Relaxed structures: PtTeSe on ZrSeS

In the stack, the two sheets are strained by up to about 3% to share a cell.

The stack (Pt7S7Se14Te7Zr7), relaxed in r2SCAN+rVV10:
42
Lattice="10.0127 0 0 -5.0063 8.6712 0 0 0 23.0677" pbc="T T F"
Se 2.147 0.415 7.02
Se 8.581 1.652 7.02
Se 5.007 2.89 7.019
Se 1.431 4.13 7.021
Se -2.144 5.366 7.021
Se 4.29 6.606 7.02
Se 0.714 7.846 7.02
Zr 0 0 8.622
Zr 6.436 1.239 8.621
Zr 2.862 2.478 8.621
Zr -0.716 3.715 8.622
Zr 5.722 4.954 8.621
Zr 2.146 6.194 8.622
Zr -1.43 7.433 8.622
S 4.289 0.83 9.989
S 0.711 2.064 9.982
S 7.152 3.3 9.991
S 3.58 4.54 9.988
S 0.001 5.783 9.99
S -3.574 7.021 9.974
S 2.859 8.256 9.982
Se 8.178 0.589 13.318
Se 1.747 1.82 13.318
Se 5.314 3.059 13.31
Se -1.122 4.296 13.31
Se 2.453 5.541 13.312
Se 6.028 6.774 13.325
Se -0.404 8.014 13.312
Pt 0.31 0.171 14.649
Pt 3.888 1.408 14.647
Pt 7.462 2.649 14.647
Pt 1.024 3.887 14.644
Pt 4.599 5.123 14.648
Pt -1.834 6.363 14.646
Pt 1.741 7.602 14.646
Te 6.033 0.996 16.097
Te -0.405 2.236 16.095
Te 3.169 3.472 16.096
Te 6.746 4.713 16.096
Te 0.31 5.951 16.094
Te 3.886 7.189 16.095
Te -2.549 8.428 16.096
